Relaxed crystal structures

Ca5Ge3O11 (C2/m), relaxed in HSE06:
{"group": "C2/m", "cell": {"a": 10.905, "b": 8.766, "c": 11.047, "beta": 96.65}, "sites": [["Ca", "4g", 0, 0.1783, 0], ["Ca", "4h", 0, 0.2031, 0.5], ["Ca", "4i", 0.4831, 0, 0.743], ["Ca", "8j", 0.2297, 0.1867, 0.261], ["Ge", "4i", 0.0612, 0, 0.7681], ["Ge", "4i", 0.2909, 0, 0.5159], ["Ge", "4i", 0.3121, 0, 0.9637], ["O", "4i", 0.0805, 0, 0.1704], ["O", "4i", 0.1332, 0, 0.4667], ["O", "4i", 0.1474, 0, 0.9236], ["O", "4i", 0.3386, 0, 0.1205], ["O", "4i", 0.3542, 0, 0.3752], ["O", "8j", 0.0897, 0.1755, 0.7082], ["O", "8j", 0.1277, 0.3431, 0.1081], ["O", "8j", 0.1455, 0.3452, 0.3966]]}

Li4Ge2O5 (Cm), no spin, relaxed in HSE06:
{"group": "Cm", "cell": {"a": 5.523, "b": 9.696, "c": 4.724, "beta": 95.17}, "sites": [["Li", "4b", 0.1564, 0.1954, 0], ["Li", "4b", 0.8833, 0.1742, 0.4717], ["Ge", "2a", 0.3796, 0, 0.493], ["Ge", "2a", 0.6815, 0, 0.9215], ["O", "2a", 0.6534, 0, 0.3001], ["O", "4b", 0.2224, 0.1492, 0.3885], ["O", "4b", 0.8386, 0.1525, 0.8713]]}

Tl2TiGe3O9 (P63/m), relaxed in HSE06:
{"group": "P6_3/m", "cell": {"a": 7.042, "c": 10.366}, "sites": [["Tl", "4f", "1/3", "2/3", 0.0585], ["Ti", "2b", 0, 0, 0], ["Ge", "6h", 0.3675, 0.1267, 0.25], ["O", "6h", 0.4815, 0.4138, 0.25], ["O", "12i", 0.0107, 0.7782, 0.6078]]}

Tl2ZrGe3O9 (P63/m), relaxed in HSE06:
{"group": "P6_3/m", "cell": {"a": 7.189, "c": 10.69}, "sites": [["Tl", "4f", "1/3", "2/3", 0.06], ["Zr", "2b", 0, 0, 0], ["Ge", "6h", 0.3768, 0.1248, 0.25], ["O", "6h", 0.4793, 0.4048, 0.25], ["O", "12i", 0.0123, 0.769, 0.6123]]}
